Relaxed point defects in Cd2Sn2AsP3 (C2)

Each is one defect in a periodic cell, named by the atoms that it adds and removes. Nearby atoms may have rearranged, and its site needn't be the most stable one. Unless it was free, the lattice is the bulk crystal's, which may come from another functional.

One interstitial As atom (As7Cd12P18Sn12, charge +2, atomic moments summing to 0.5 μB), relaxed in r2SCAN+rVV10:
49
Lattice="3.8322 -8.9104 5.3231 3.8322 8.9104 5.3231 -5.415 0 10.6541" pbc="T T T"
P 1.273 -4.372 4.013
P 1.346 1.472 4.039
Cd -0.601 -0.072 4.653
As 3.867 -7.407 5.381
As 3.867 4.436 5.469
As 3.666 -1.425 5.565
Cd 1.758 2.983 6.07
Cd 1.664 -3.119 6.173
P -0.158 -1.434 6.762
Sn 4.505 6.014 7.403
Sn 4.349 -5.977 7.47
Sn 4.379 0.171 7.548
P 2.537 7.433 7.982
P 2.458 -4.498 8.133
P 2.386 1.558 8.085
Sn 0.57 6.026 8.58
Sn 0.469 -5.896 8.705
Sn 0.465 0.075 8.682
P -1.467 1.557 9.304
P 5.087 -1.402 9.392
Cd 3.169 -2.942 10.017
Cd -3.334 -0.009 10.012
Cd 3.095 3.1 9.977
As 1.113 -7.542 10.604
As 1.123 -1.419 10.675
As 1.024 4.566 10.661
Cd -0.971 -2.928 11.217
Cd -1.039 3.078 11.32
Cd 5.615 0.05 11.415
P 3.641 -4.414 12.044
P 3.744 1.672 11.982
P -2.817 -1.428 12.083
Sn 1.765 0.268 12.524
Sn 1.779 -6.03 12.584
Sn 1.718 6.019 12.685
P -0.327 -4.707 12.984
P -0.245 1.584 13.295
P -0.231 7.414 13.406
Sn -2.102 0.049 13.977
Sn -2.258 -5.9 14.064
Cd 0.827 -2.942 14.127
Sn -2.17 6.038 14.219
P 2.574 -1.184 14.436
P 2.35 4.488 14.572
Cd 0.474 2.944 15.337
As 0.534 -2.25 16.651
Cd 2.842 -0.022 16.796
P 0.921 1.543 17.439
P 0.836 -4.361 17.594

One interstitial As atom (As7Cd12P18Sn12, charge -2, atomic moments summing to 0.5 μB), loosely relaxed in r2SCAN+rVV10:
49
Lattice="3.8322 -8.9104 5.3231 3.8322 8.9104 5.3231 -5.415 0 10.6541" pbc="T T T"
As 2.035 3.018 3.024
P 1.365 -4.336 3.892
Cd -1.074 0.35 3.987
P 1.192 0.689 5.039
As 3.754 4.466 5.311
Cd 2.001 -2.804 5.843
Cd 1.782 2.899 6.248
P 0.336 -0.885 6.304
Sn 4.483 0.023 7.32
Sn 4.514 6.013 7.261
Sn -1.797 -2.559 7.408
Sn 3.491 -6.477 7.535
P 2.436 7.343 7.747
P 2.134 -4.38 7.867
P 2.704 1.545 8.226
Sn 0.684 0.113 8.616
Sn 0.586 5.933 8.62
Sn 0.203 -5.74 8.724
P 5.092 -1.638 9.099
P -1.285 1.573 9.303
Cd 3.17 -3.155 9.844
Cd -3.291 0.13 10.018
Cd 3.381 3.026 10.166
As 1.197 -1.517 10.597
As 0.926 -7.329 10.663
As 1.42 4.687 10.724
Cd 5.591 -0.109 11.05
Cd -0.936 -2.913 11.335
Cd -0.493 3.035 11.302
P 3.673 -4.446 12.012
P -2.519 4.409 12.046
P -2.84 -1.316 12.086
P 3.766 1.467 12.158
Sn 1.769 -5.934 12.678
Sn 1.817 -0.045 12.662
P -0.133 1.386 13.22
P -0.179 -4.453 13.264
P -0.127 7.561 13.367
Sn -2.188 -5.847 13.827
Sn -2.007 6.033 13.881
Sn -2.304 0.284 13.983
P 2.463 -1.553 14.596
P 2.098 4.593 14.646
Cd 0.314 2.869 15.234
Cd 0.546 -3.153 15.327
As -1.656 -7.39 15.783
As -1.305 -1.382 15.846
Cd 2.834 -0.09 16.677
P 0.952 1.516 17.292

One interstitial As atom (As7Cd12P18Sn12, charge -4, atomic moments summing to 0.5 μB), loosely relaxed in r2SCAN+rVV10:
49
Lattice="3.8322 -8.9104 5.3231 3.8322 8.9104 5.3231 -5.415 0 10.6541" pbc="T T T"
As 2.043 3.018 2.909
P 1.382 -4.317 3.885
Cd -1.051 0.383 3.927
P 1.163 0.696 5.064
As 3.664 4.408 5.245
Cd 1.893 -2.713 5.876
Cd 1.709 2.882 6.23
P 0.174 -0.843 6.326
Sn 4.546 5.941 7.174
Sn 4.455 -0.02 7.313
Sn 3.461 -6.429 7.54
Sn -1.729 -2.583 7.528
P 2.486 7.314 7.735
P 2.094 -4.327 7.859
P 2.682 1.524 8.221
Sn 0.661 0.073 8.62
Sn 0.614 5.949 8.639
Sn 0.193 -5.731 8.718
P 5.081 -1.653 9.116
P -1.275 1.573 9.332
Cd 3.135 -3.146 9.855
Cd -3.272 0.103 10.043
Cd 3.401 3.034 10.139
As 0.951 -7.326 10.649
As 1.196 -1.495 10.643
As 1.47 4.719 10.75
Cd 5.666 -0.126 11.038
Cd -0.922 -2.947 11.346
Cd -0.428 3.042 11.322
P 3.65 -4.422 12.04
P -2.47 4.437 11.98
P -2.822 -1.371 12.083
P 3.86 1.484 12.119
Sn 1.776 -5.953 12.694
Sn 1.884 0.022 12.667
P -0.1 1.365 13.211
P -0.162 -4.465 13.285
P -0.106 7.543 13.38
Sn -2.189 -5.852 13.827
Sn -2.022 6.029 13.835
Sn -2.37 0.336 13.967
P 2.495 -1.511 14.591
P 2.059 4.511 14.725
Cd 0.262 2.812 15.25
Cd 0.554 -3.094 15.325
As -1.618 -7.364 15.789
As -1.35 -1.405 15.834
Cd 2.866 -0.079 16.7
P 0.935 1.485 17.313

One interstitial Sn atom (As6Cd12P18Sn13, charge +4), relaxed in r2SCAN+rVV10:
49
Lattice="3.8322 -8.9104 5.3231 3.8322 8.9104 5.3231 -5.415 0 10.6541" pbc="T T T"
P 1.291 1.589 3.906
P 1.216 -4.357 3.978
Cd -0.592 0.004 4.634
As 3.767 -7.395 5.25
As 3.748 -1.379 5.34
As 3.828 4.411 5.472
Cd 1.771 -2.983 6.033
Cd 1.728 2.929 6.025
P -0.095 -1.383 6.715
Sn 4.299 -5.954 7.3
Sn 4.446 0.097 7.337
Sn 4.467 6.037 7.356
P 2.559 7.531 7.94
P 2.462 -4.432 7.982
P 2.453 1.49 7.978
Sn 0.649 6.055 8.407
Sn 0.525 -5.852 8.682
Sn 0.527 0.065 8.666
P -1.436 1.534 9.229
P -1.409 -4.412 9.343
P 5.036 -1.374 9.292
Cd 3.161 -2.962 9.929
Cd 3.296 2.825 9.925
Cd -3.364 0.107 10.014
As 1.073 4.589 10.639
As 1.245 -7.357 10.653
As 1.131 -1.455 10.663
Sn -1.038 6.03 11.249
Cd 5.549 0.049 11.336
Cd -0.915 -2.929 11.368
Cd -0.976 2.764 11.376
P 3.674 -4.403 11.964
P -2.86 -1.427 11.986
P 3.649 1.577 12.093
P -2.84 4.496 12.19
Sn 1.647 0.172 12.578
Sn 1.753 -5.84 12.677
Sn 1.929 6.014 12.776
P -0.255 -4.481 13.275
P -0.28 7.309 13.321
P -0.257 1.5 13.411
Sn -2.246 0.069 13.921
Sn -2.258 -5.82 13.963
Sn -2.321 5.966 14.258
P 2.509 -1.38 14.524
Cd 0.219 -2.873 15.103
Cd 0.471 3.017 15.308
Cd 2.947 0.284 16.654
P 0.936 1.591 17.374

One interstitial Sn atom (As6Cd12P18Sn13, charge +3, atomic moments summing to 0.6 μB), relaxed in r2SCAN+rVV10:
49
Lattice="3.8322 -8.9104 5.3231 3.8322 8.9104 5.3231 -5.415 0 10.6541" pbc="T T T"
P 1.254 -4.345 3.957
P 1.259 1.532 3.957
Cd -0.629 -0.04 4.653
As 3.786 -7.393 5.277
As 3.76 -1.389 5.341
As 3.826 4.436 5.43
Cd 1.788 -2.991 6.037
Cd 1.741 2.943 6.023
P -0.086 -1.401 6.732
Sn 4.444 0.089 7.34
Sn 4.469 6.043 7.341
Sn 4.323 -5.977 7.36
P 2.536 7.51 7.939
P 2.459 -4.451 7.989
P 2.467 1.501 7.978
Sn 0.605 6.056 8.433
Sn 0.514 -5.856 8.673
Sn 0.53 0.085 8.66
P -1.431 1.552 9.233
P 5.029 -1.377 9.299
P -1.418 -4.418 9.351
Cd 3.139 -2.96 9.927
Cd 3.297 2.882 9.911
Cd -3.348 0.097 10.02
As 1.214 -7.372 10.647
As 1.165 4.548 10.627
As 1.122 -1.434 10.654
Cd 5.56 0.056 11.336
Sn -0.996 6.005 11.261
Cd -0.919 -2.92 11.364
Cd -0.993 2.826 11.369
P 3.671 -4.403 11.964
P -2.851 -1.408 12.012
P 3.666 1.602 12.061
Sn 1.684 0.179 12.574
Sn 1.747 -5.848 12.662
Sn 1.92 6.013 12.78
P -0.252 -4.478 13.266
P -0.257 1.513 13.375
P -0.245 7.359 13.364
Sn -2.234 0.082 13.945
Sn -2.236 -5.832 13.969
Sn -2.327 5.979 14.193
P 2.442 -1.368 14.504
Cd 0.234 -2.893 15.121
Cd 0.461 2.997 15.303
Cd 2.934 0.23 16.672
P 0.938 1.582 17.379
P 0.888 -4.397 17.453

As in place of one Cd atom (As7Cd11P18Sn12, charge +3), relaxed in r2SCAN+rVV10:
48
Lattice="3.8322 -8.9104 5.3231 3.8322 8.9104 5.3231 -5.415 0 10.6541" pbc="T T T"
P 1.304 -4.43 3.948
P 1.124 1.449 4.01
As -0.708 0.04 4.644
As 3.794 4.519 5.364
Cd 1.816 -2.956 5.954
Cd 1.767 2.976 6.066
P -0.155 -1.327 6.561
Sn 4.339 -5.855 7.306
Sn 4.535 0.071 7.338
Sn 4.511 6.005 7.385
P 2.425 -4.396 7.995
P 2.553 1.494 7.954
P 2.523 7.545 8.106
Sn 0.497 -5.878 8.542
Sn 0.557 0.155 8.609
Sn 0.462 6.056 8.705
P -1.398 -4.368 9.239
P 5.135 -1.404 9.302
P -1.41 1.551 9.267
Cd 3.171 -2.903 9.939
Cd 3.189 2.968 9.93
Cd -3.335 0.002 9.953
As 1.184 -7.437 10.638
As 1.086 -1.439 10.597
As 1.108 4.45 10.618
Cd -0.922 -2.97 11.334
Cd 5.595 0.077 11.351
Cd -0.964 2.96 11.369
P 3.752 -4.3 12.011
P -2.846 -1.425 12.029
P 3.612 1.523 12.008
Sn 1.702 5.983 12.599
Sn 1.872 -5.823 12.703
Sn 1.642 0.079 12.65
P -0.186 -4.499 13.242
P -0.214 7.407 13.337
P -0.319 1.516 13.362
Sn -2.159 -5.892 13.943
Sn -2.203 -0.028 14.009
Sn -2.209 6.009 13.987
P 2.327 -1.426 14.574
Cd 0.482 -3.078 15.272
Cd 0.462 3.033 15.286
As -1.566 -7.407 15.965
As -1.513 -1.494 16.016
Cd 2.881 -0.107 16.676
P 1.051 1.561 17.315
P 0.934 -4.447 17.428

Cd in place of one P atom (As6Cd13P17Sn12, charge -1), loosely relaxed in r2SCAN+rVV10:
48
Lattice="3.8322 -8.9104 5.3231 3.8322 8.9104 5.3231 -5.415 0 10.6541" pbc="T T T"
P 1.28 -4.386 3.874
Cd 1.219 1.585 4.155
Cd -0.92 0.026 4.892
As 3.692 4.406 5.293
Cd 1.776 -2.861 5.878
Cd 1.662 2.986 6.412
P -0.177 -1.455 6.767
Sn 4.412 -5.82 7.323
Sn 4.447 0.023 7.293
Sn 4.474 5.99 7.255
P 2.413 -4.339 7.841
P 2.594 7.516 8.038
P 2.538 1.411 8.158
Sn 0.54 -5.825 8.566
Sn 0.508 0.04 8.683
Sn 0.567 6.112 8.66
P 5.135 -1.439 9.241
P -1.42 1.547 9.254
Cd 3.179 -2.978 9.85
Cd -3.358 0.008 9.991
Cd 3.239 3.005 10.027
As 1.147 4.515 10.629
As 0.961 -7.266 10.688
As 1.156 -1.485 10.671
Cd -0.873 -3.068 11.278
Cd 5.743 -0.018 11.298
Cd -0.9 2.961 11.342
P -2.773 -1.531 11.955
P 3.806 1.512 12.014
P 3.645 -4.253 12.063
Sn 1.84 0.082 12.633
Sn 1.763 -5.823 12.689
Sn 1.719 5.983 12.693
P -0.158 1.414 13.222
P -0.227 -4.446 13.315
P -0.238 7.419 13.344
Sn -2.21 -5.885 13.902
Sn -2.172 0.031 13.885
Sn -2.218 5.962 13.907
P 2.449 -1.363 14.606
P 2.356 4.434 14.56
Cd 0.557 -2.969 15.248
Cd 0.37 2.933 15.196
As -1.551 -7.319 15.918
As -1.486 -1.494 15.913
Cd 2.827 -0.004 16.732
P 1.005 -4.398 17.286
P 0.907 1.563 17.301

Cd in place of one P atom (As6Cd13P17Sn12, charge -3), relaxed in r2SCAN+rVV10:
48
Lattice="3.8322 -8.9104 5.3231 3.8322 8.9104 5.3231 -5.415 0 10.6541" pbc="T T T"
P 1.347 1.414 3.959
Cd -0.796 0.063 4.418
P 1.621 -4.484 4.832
As 3.68 4.62 5.319
Cd 1.71 3.013 5.959
Cd 1.813 -2.244 6.384
P -0.396 -1.148 6.702
Sn 4.635 -6.017 7.324
Sn 4.502 0.163 7.31
Cd 2.374 -4.649 7.387
Sn 4.489 5.67 7.648
P 2.495 7.347 7.883
P 2.49 1.56 7.974
Sn 0.482 6.011 8.487
Sn 0.331 -5.875 8.578
Sn 0.479 0.167 8.679
P 5.113 -1.359 9.21
P -1.454 1.622 9.28
Cd 3.047 -2.923 9.418
Cd -3.193 -0.218 9.868
Cd 3.394 2.893 10.009
As 1.298 4.501 10.469
As 0.999 -7.391 10.602
As 1.035 -1.542 10.564
Cd -1.056 -3.04 11.27
Cd 5.667 0.037 11.326
Cd -0.689 3.004 11.308
P 3.549 -4.316 11.798
P -2.699 4.399 11.951
P -2.955 -1.55 12.062
P 3.563 1.362 12.075
Sn 1.722 -5.878 12.583
Sn 1.653 -0.093 12.634
Sn 1.716 5.968 12.583
P -0.267 7.361 13.213
P -0.272 -4.495 13.256
P -0.218 1.458 13.291
Sn -2.162 -0.013 13.869
Sn -2.266 5.968 13.872
Sn -2.132 -5.907 14.222
P 2.167 4.455 14.543
P 2.36 -1.492 14.617
Cd 0.5 -3.132 15.256
Cd 0.194 3 15.31
As -1.415 -1.389 15.934
As -1.335 -7.63 15.971
Cd 2.807 0.038 16.683
P 0.974 1.712 17.436

Cd in place of one P atom (As6Cd13P17Sn12, charge -2, atomic moments summing to 0.5 μB), relaxed in r2SCAN+rVV10:
48
Lattice="3.8322 -8.9104 5.3231 3.8322 8.9104 5.3231 -5.415 0 10.6541" pbc="T T T"
P 1.277 -4.359 3.856
Cd 1.226 1.571 4.147
Cd -0.849 0.019 4.811
As 3.693 4.418 5.31
Cd 1.757 -2.855 5.885
Cd 1.67 2.976 6.352
P -0.206 -1.445 6.758
Sn 4.499 6.037 7.226
Sn 4.431 0.022 7.317
Sn 4.434 -5.808 7.363
P 2.402 -4.345 7.844
P 2.563 7.482 8.034
P 2.524 1.429 8.157
Sn 0.54 -5.842 8.594
Sn 0.544 6.086 8.633
Sn 0.503 0.039 8.671
P 5.137 -1.446 9.257
P -1.424 1.545 9.257
Cd 3.191 -3.005 9.86
Cd -3.362 0.01 10.004
Cd 3.237 3.032 10.021
As 1.139 4.526 10.638
As 0.971 -7.33 10.679
As 1.174 -1.482 10.656
Cd -0.856 -3.064 11.282
Cd 5.752 -0.018 11.317
Cd -0.901 2.963 11.349
P -2.719 -1.497 11.972
P 3.821 1.533 12.005
P 3.621 -4.304 12.06
Sn 1.857 0.093 12.615
Sn 1.738 -5.86 12.667
Sn 1.718 5.978 12.717
P -0.134 1.421 13.225
P -0.233 -4.462 13.314
P -0.246 7.421 13.353
Sn -2.225 -5.884 13.919
Sn -2.162 0.067 13.904
Sn -2.217 5.95 13.91
P 2.443 -1.352 14.591
P 2.351 4.416 14.587
Cd 0.55 -2.947 15.223
Cd 0.35 2.927 15.215
As -1.545 -7.303 15.946
As -1.497 -1.485 15.928
Cd 2.815 -0.008 16.733
P 1.003 -4.374 17.259
P 0.891 1.555 17.319

Cd in place of one As atom (As5Cd13P18Sn12, charge -1), relaxed in r2SCAN+rVV10:
48
Lattice="3.8322 -8.9104 5.3231 3.8322 8.9104 5.3231 -5.415 0 10.6541" pbc="T T T"
P 1.257 -4.328 3.909
P 1.339 1.643 4
Cd -0.6 0.104 4.633
Cd 3.821 -7.742 5.322
As 3.831 -1.435 5.322
Cd 1.78 -2.973 6.025
Cd 1.83 3.033 6.075
P -0.139 -1.386 6.692
Sn 4.503 -5.91 7.252
Sn 4.44 0.121 7.294
Sn 4.419 6.082 7.358
P 2.509 -4.462 7.969
P 2.469 1.507 8.016
P 2.425 7.458 8.059
Sn 0.544 -5.85 8.607
Sn 0.479 0.099 8.641
Sn 0.484 6.001 8.684
P -1.43 -4.388 9.23
P 5.007 -1.492 9.154
P -1.515 1.544 9.3
Cd 3.221 3.003 9.945
Cd 3.105 -3.02 9.96
Cd -3.199 -0.288 9.983
As 1.126 -7.351 10.645
As 1.121 -1.418 10.644
As 1.125 4.446 10.654
Cd -0.871 -3.015 11.328
Cd 5.453 -0.301 11.311
Cd -0.972 2.997 11.353
P 3.772 1.539 11.989
P 3.677 -4.387 12.06
P -2.771 -1.48 12.141
Sn 1.778 0.095 12.646
Sn 1.763 6.012 12.615
Sn 1.707 -5.847 12.682
P -0.187 7.467 13.24
P -0.254 -4.451 13.314
P -0.216 1.501 13.277
Sn -2.176 6.079 13.934
Sn -2.239 -5.905 14.036
Sn -2.187 0.123 14.007
P 2.392 -1.386 14.598
Cd 0.418 3.03 15.218
Cd 0.467 -2.964 15.263
As -1.582 4.596 15.972
Cd 2.848 0.105 16.656
P 0.911 1.642 17.294
P 1 -4.324 17.374

Cd in place of one As atom (As5Cd13P18Sn12, charge -3), loosely relaxed in r2SCAN+rVV10:
48
Lattice="3.8322 -8.9104 5.3231 3.8322 8.9104 5.3231 -5.415 0 10.6541" pbc="T T T"
P 1.263 -4.309 3.867
P 1.197 1.549 3.855
Cd -0.627 -0.011 4.67
Cd 1.775 2.989 5.895
Cd 1.809 -3.025 6.042
P -0.104 -1.438 6.723
Sn 4.157 -6.418 6.851
Sn 4.528 0.086 7.316
Sn 4.409 6.068 7.283
P 2.528 -4.597 7.924
P 2.537 1.506 7.878
P 2.4 7.402 8.048
Sn 0.465 -5.782 8.647
Sn 0.582 0.103 8.607
Sn 0.459 5.955 8.642
P -1.292 1.643 9.255
P 5.18 -1.28 9.351
Cd 3.265 -2.992 9.79
Cd 3.21 3.003 9.837
Cd -3.009 -0.012 10.044
As 1.113 -7.379 10.613
As 1.204 -1.443 10.607
As 1.089 4.389 10.617
Cd -0.847 -2.977 11.316
Cd -1.089 3.083 11.429
Cd 5.494 0.248 11.718
P 3.671 -4.38 11.967
P -2.774 -1.479 12.111
P 3.475 1.671 12.064
Sn 1.736 -5.867 12.626
Sn 1.751 5.974 12.591
Sn 1.659 0.06 12.697
P -0.211 -4.452 13.287
P -0.353 1.444 13.281
P -0.069 7.497 13.361
Sn -2.176 6.105 13.826
Sn -2.182 -5.893 14.098
Sn -2.283 0.043 14.067
P 2.393 -1.412 14.627
P 2.32 4.534 14.603
Cd 0.354 2.976 15.208
Cd 0.546 -3.089 15.335
As -1.629 4.602 15.897
As -1.522 -1.504 16.009
Cd 2.896 0.048 16.733
P 0.964 1.648 17.289
P 0.749 -4.451 17.476
Cd 2.09 0.599 20.664

Cd in place of one Sn atom (As6Cd13P18Sn11, charge -2), relaxed in r2SCAN+rVV10:
48
Lattice="3.8322 -8.9104 5.3231 3.8322 8.9104 5.3231 -5.415 0 10.6541" pbc="T T T"
P 1.311 -4.385 3.915
P 1.28 1.522 3.954
Cd -0.63 0.021 4.627
As 3.837 -7.349 5.344
As 3.783 4.527 5.309
Cd 1.755 -2.98 6.05
Cd 1.787 2.904 6.008
P -0.174 -1.405 6.717
Sn 4.452 0.029 7.335
Sn 4.456 6.018 7.32
Cd 4.462 -5.831 7.379
P 2.426 -4.451 7.979
P 2.503 1.473 8.018
P 2.484 7.449 7.968
Sn 0.497 -5.807 8.644
Sn 0.504 0.076 8.647
Sn 0.529 6.013 8.618
P 5.093 -1.468 9.257
P -1.42 1.567 9.289
Cd 3.126 -3.006 9.914
Cd -3.408 0.057 9.976
Cd 3.237 2.972 9.966
As 1.123 -7.367 10.639
As 1.181 4.502 10.636
As 1.123 -1.434 10.669
Cd 5.656 0.023 11.278
Cd -0.938 -2.968 11.352
Cd -0.908 3.026 11.369
P 3.701 -4.405 12.021
P -2.851 -1.406 12.042
P 3.702 1.55 12.057
Sn 1.749 -5.868 12.667
Sn 1.747 0.096 12.672
Sn 1.737 6.017 12.677
P -0.233 -4.463 13.312
P -0.255 1.465 13.309
P -0.202 7.464 13.327
Sn -2.182 6.014 13.89
Sn -2.185 -5.936 13.974
Sn -2.238 0.061 14.023
P 2.419 -1.418 14.576
P 2.329 4.507 14.612
Cd 0.527 -3 15.304
Cd 0.384 2.972 15.271
As -1.56 -1.503 15.98
Cd 2.914 0.011 16.669
P 0.949 1.538 17.325
P 1.013 -4.382 17.353

Sn in place of one Cd atom (As6Cd11P18Sn13, charge +2), relaxed in r2SCAN+rVV10:
48
Lattice="3.8322 -8.9104 5.3231 3.8322 8.9104 5.3231 -5.415 0 10.6541" pbc="T T T"
P 1.29 -4.417 3.944
P 1.242 1.534 3.966
Sn -0.714 0.041 4.645
As 3.824 4.51 5.337
Cd 1.818 -2.977 5.979
Cd 1.79 2.995 6.059
P -0.138 -1.406 6.675
Sn 4.401 -5.85 7.305
Sn 4.487 0.071 7.337
Sn 4.503 5.994 7.354
P 2.463 -4.421 7.993
P 2.512 1.489 7.968
P 2.491 7.452 8.003
Sn 0.497 -5.853 8.559
Sn 0.537 0.12 8.646
Sn 0.469 6.02 8.674
P -1.417 -4.378 9.253
P 5.119 -1.413 9.276
P -1.425 1.548 9.267
Cd 3.175 -2.928 9.947
Cd 3.184 2.967 9.934
Cd -3.35 0.003 9.954
As 1.108 -1.444 10.631
As 1.12 4.466 10.632
As 1.085 -7.364 10.657
Cd -0.922 -2.969 11.341
Cd 5.601 0.047 11.325
Cd -0.943 2.962 11.358
P 3.715 -4.347 12.017
P -2.847 -1.421 12.029
P 3.649 1.534 12.013
Sn 1.705 5.986 12.635
Sn 1.807 -5.832 12.699
Sn 1.697 0.075 12.659
P -0.214 -4.47 13.282
P -0.266 1.501 13.336
P -0.223 7.421 13.327
Sn -2.179 -5.886 13.95
Sn -2.182 0.013 13.982
Sn -2.206 6.013 13.974
P 2.362 -1.425 14.583
Cd 0.473 -3.022 15.278
Cd 0.47 2.999 15.279
As -1.571 -7.398 15.969
As -1.547 -1.469 15.997
Cd 2.862 -0.069 16.682
P 1.002 1.555 17.336
P 0.967 -4.417 17.389

Sn in place of one Cd atom (As6Cd11P18Sn13, charge +1, atomic moments summing to 0.6 μB), relaxed in r2SCAN+rVV10:
48
Lattice="3.8322 -8.9104 5.3231 3.8322 8.9104 5.3231 -5.415 0 10.6541" pbc="T T T"
P 1.279 -4.406 3.937
P 1.338 1.645 3.871
Sn -0.608 0.03 4.668
As 3.825 -1.441 5.314
As 3.828 4.513 5.333
Cd 1.788 -2.971 5.994
Cd 1.792 2.986 6.037
P -0.181 -1.49 6.781
Sn 4.461 -5.789 7.266
Sn 4.451 0.056 7.343
Sn 4.479 6.011 7.348
P 2.477 -4.423 7.984
P 2.477 1.477 7.972
P 2.461 7.43 7.99
Sn 0.514 -5.861 8.584
Sn 0.512 0.081 8.661
Sn 0.478 5.997 8.651
P -1.436 -4.442 9.301
P 5.097 -1.424 9.279
P -1.434 1.546 9.269
Cd 3.174 2.971 9.928
Cd 3.163 -2.952 9.961
Cd -3.357 0.01 9.963
As 1.078 -7.389 10.639
As 1.13 4.484 10.649
As 1.116 -1.444 10.662
Cd -0.925 -2.977 11.343
Cd 5.622 0.032 11.329
Cd -0.927 2.975 11.344
P 3.687 -4.394 12.021
P -2.848 -1.421 12.029
P 3.684 1.549 12.005
Sn 1.763 -5.866 12.675
Sn 1.741 0.089 12.658
Sn 1.688 5.952 12.714
P -0.226 -4.468 13.297
P -0.227 1.507 13.314
P -0.235 7.429 13.339
Sn -2.174 0.065 13.946
Sn -2.195 -5.885 13.951
Sn -2.212 6.022 13.968
P 2.392 -1.416 14.571
Cd 0.459 -2.957 15.247
Cd 0.448 2.957 15.306
As -1.57 -7.377 15.973
Cd 2.868 -0.065 16.681
P 1.008 -4.343 17.326
P 0.976 1.526 17.36
